Relaxed point defects in ZnGeN2 (Pna21)

Each is one defect in a periodic cell, named by the atoms that it adds and removes. Nearby atoms may have rearranged, and its site needn't be the most stable one. Unless it was free, the lattice is the bulk crystal's, which may come from another functional.

In in place of one Zn atom (Ge16InN32Zn15, charge +1), loosely relaxed in r2SCAN:
64
Lattice="-5.4466 -6.4249 5.1876 5.4466 -6.4249 5.1876 -5.4466 6.4249 5.1876" pbc="T T T"
Zn -0.473 -0.828 2.618
N -0.348 -3.924 4.455
N -3.087 0.716 4.451
N -3.25 -2.322 4.619
N -0.526 -0.891 4.632
In -5.005 -5.627 5.158
Zn 0.467 -5.62 5.177
Zn -2.225 -3.988 5.187
Zn 3.133 -3.994 5.186
Ge -5.024 -2.365 5.19
Ge 0.429 -2.402 5.183
Ge -2.306 -0.802 5.182
Zn -4.981 0.801 5.184
Zn -2.275 2.408 5.178
Ge -5.017 3.978 5.187
N 3.095 -7.141 7.047
N 0.373 -2.503 7.047
N -2.368 -0.717 7.046
N -5.079 3.931 7.049
N -2.364 -7.135 7.053
N -5.082 -2.501 7.053
N 0.53 -5.534 7.202
N -2.194 -4.105 7.213
N 3.251 -4.106 7.209
N -4.92 0.893 7.212
N -2.207 2.324 7.202
N -4.922 -5.533 7.273
Zn -0.475 -0.824 7.727
Zn -3.183 -8.832 7.776
Zn 2.265 -8.835 7.778
Zn -0.453 -7.216 7.774
Ge -3.12 -5.613 7.809
Ge 2.302 -5.621 7.775
Ge -5.884 -3.997 7.808
Ge -0.412 -4.024 7.773
Zn -3.181 -2.413 7.772
Zn -5.9 -0.795 7.774
Ge -3.145 0.807 7.773
Ge -5.86 2.407 7.778
N -0.41 -10.285 9.62
N -0.358 -3.946 9.639
N -8.464 0.723 9.626
N -3.07 0.713 9.642
N -3.086 -5.703 9.665
N -5.819 -3.928 9.665
N -3.248 -8.731 9.799
N -0.523 -7.299 9.802
N -8.694 -2.308 9.803
N -3.255 -2.335 9.798
N -0.56 -0.959 9.772
N -5.954 -0.895 9.801
Ge -2.296 -7.228 10.372
Zn -4.99 -5.627 10.374
Zn -2.252 -4.008 10.367
Ge -5.021 -2.407 10.371
Ge -7.713 -0.822 10.378
Ge -2.336 -0.828 10.372
N -2.353 -7.144 12.236
N -5.077 -2.483 12.234
N -4.922 -5.529 12.439
N -2.189 -4.092 12.393
Ge -3.118 -5.61 12.932
Ge -5.882 -3.992 12.93
Zn -3.183 -8.832 12.961

In in place of one Zn atom (Ge16InN32Zn15, charge +1), relaxed in HSE06:
64
Lattice="-5.4466 -6.4249 5.1876 5.4466 -6.4249 5.1876 -5.4466 6.4249 5.1876" pbc="T T T"
Zn -0.476 -0.827 2.619
N -0.343 -3.918 4.447
N -3.081 0.707 4.447
N -3.26 -2.316 4.623
N -0.536 -0.896 4.639
In -5 -5.629 5.162
Zn 0.469 -5.62 5.175
Zn -2.223 -3.985 5.184
Zn 3.136 -3.986 5.184
Ge -5.027 -2.358 5.192
Ge 0.42 -2.401 5.185
Ge -2.312 -0.806 5.184
Zn -4.982 0.8 5.18
Zn -2.273 2.408 5.175
Ge -5.017 3.979 5.187
N -2.366 -7.129 7.047
N 3.088 -7.132 7.043
N -5.088 -2.508 7.046
N 0.365 -2.51 7.043
N -2.374 -0.708 7.042
N -5.088 3.925 7.043
N 0.54 -5.527 7.208
N -2.185 -4.112 7.218
N 3.26 -4.112 7.215
N -4.908 0.901 7.216
N -2.199 2.319 7.209
N -4.911 -5.522 7.284
Zn -0.477 -0.824 7.729
Zn -3.185 -8.833 7.771
Zn 2.266 -8.838 7.774
Zn -0.451 -7.215 7.77
Ge -3.111 -5.614 7.807
Ge 2.306 -5.617 7.777
Ge -5.881 -3.994 7.81
Ge -0.408 -4.026 7.772
Zn -3.181 -2.415 7.766
Zn -5.897 -0.793 7.77
Ge -3.139 0.809 7.776
Ge -5.853 2.405 7.777
N -0.396 -10.277 9.614
N -0.356 -3.935 9.633
N -8.458 0.709 9.622
N -3.063 0.713 9.639
N -3.086 -5.713 9.658
N -5.809 -3.923 9.66
N -3.262 -8.723 9.804
N -0.538 -7.306 9.806
N -8.701 -2.303 9.807
N -3.263 -2.329 9.802
N -0.573 -0.966 9.788
N -5.961 -0.899 9.805
Ge -2.304 -7.231 10.374
Zn -4.991 -5.629 10.38
Zn -2.255 -4.011 10.365
Ge -5.025 -2.405 10.371
Ge -7.715 -0.83 10.38
Ge -2.348 -0.826 10.374
N -2.357 -7.135 12.233
N -5.083 -2.493 12.229
N -4.914 -5.526 12.45
N -2.178 -4.101 12.4
Ge -3.116 -5.608 12.933
Ge -5.878 -3.998 12.928
Zn -3.184 -8.833 12.957

In in place of one Zn atom (Ge16InN32Zn15, atomic moments summing to 0.6 μB), relaxed in HSE06:
64
Lattice="-5.4466 -6.4249 5.1876 5.4466 -6.4249 5.1876 -5.4466 6.4249 5.1876" pbc="T T T"
Zn -0.473 -0.822 2.615
N -3.081 0.709 4.445
N -0.347 -3.913 4.45
N -3.255 -2.313 4.625
N -0.534 -0.897 4.64
In -5.004 -5.631 5.175
Zn 0.462 -5.618 5.176
Zn -2.231 -3.987 5.189
Zn 3.144 -3.991 5.186
Ge -5.025 -2.362 5.192
Ge 0.425 -2.4 5.186
Ge -2.309 -0.801 5.182
Zn -4.98 0.802 5.185
Zn -2.279 2.411 5.176
Ge -5.019 3.986 5.189
N 3.086 -7.132 7.041
N -5.088 -2.502 7.05
N 0.369 -2.508 7.042
N -2.375 -0.705 7.039
N -5.084 3.926 7.047
N -2.359 -7.125 7.051
N 0.54 -5.523 7.209
N -2.183 -4.108 7.223
N 3.256 -4.108 7.218
N -4.913 0.902 7.22
N -2.204 2.317 7.207
N -4.913 -5.52 7.312
Zn -0.472 -0.816 7.728
Zn -3.181 -8.829 7.772
Zn 2.266 -8.836 7.776
Zn -0.447 -7.214 7.775
Ge -3.111 -5.611 7.814
Ge 2.307 -5.616 7.775
Ge -5.882 -3.992 7.816
Ge -0.406 -4.021 7.778
Zn -3.18 -2.411 7.769
Zn -5.901 -0.792 7.776
Ge -3.144 0.81 7.777
Ge -5.857 2.408 7.78
N -0.405 -10.269 9.61
N -0.348 -3.939 9.637
N -8.45 0.716 9.615
N -3.075 0.712 9.638
N -3.073 -5.709 9.664
N -5.82 -3.915 9.666
N -3.256 -8.722 9.804
N -0.529 -7.3 9.811
N -8.699 -2.302 9.811
N -3.266 -2.328 9.803
N -0.581 -0.977 9.77
N -5.961 -0.897 9.809
Ge -2.297 -7.229 10.375
Zn -4.987 -5.623 10.365
Zn -2.25 -4.003 10.364
Ge -5.027 -2.403 10.375
Ge -7.718 -0.821 10.381
Ge -2.344 -0.824 10.37
N -2.358 -7.137 12.231
N -5.08 -2.489 12.231
N -4.913 -5.519 12.432
N -2.18 -4.096 12.396
Ge -3.118 -5.607 12.931
Ge -5.879 -3.996 12.929
Zn -3.183 -8.829 12.963
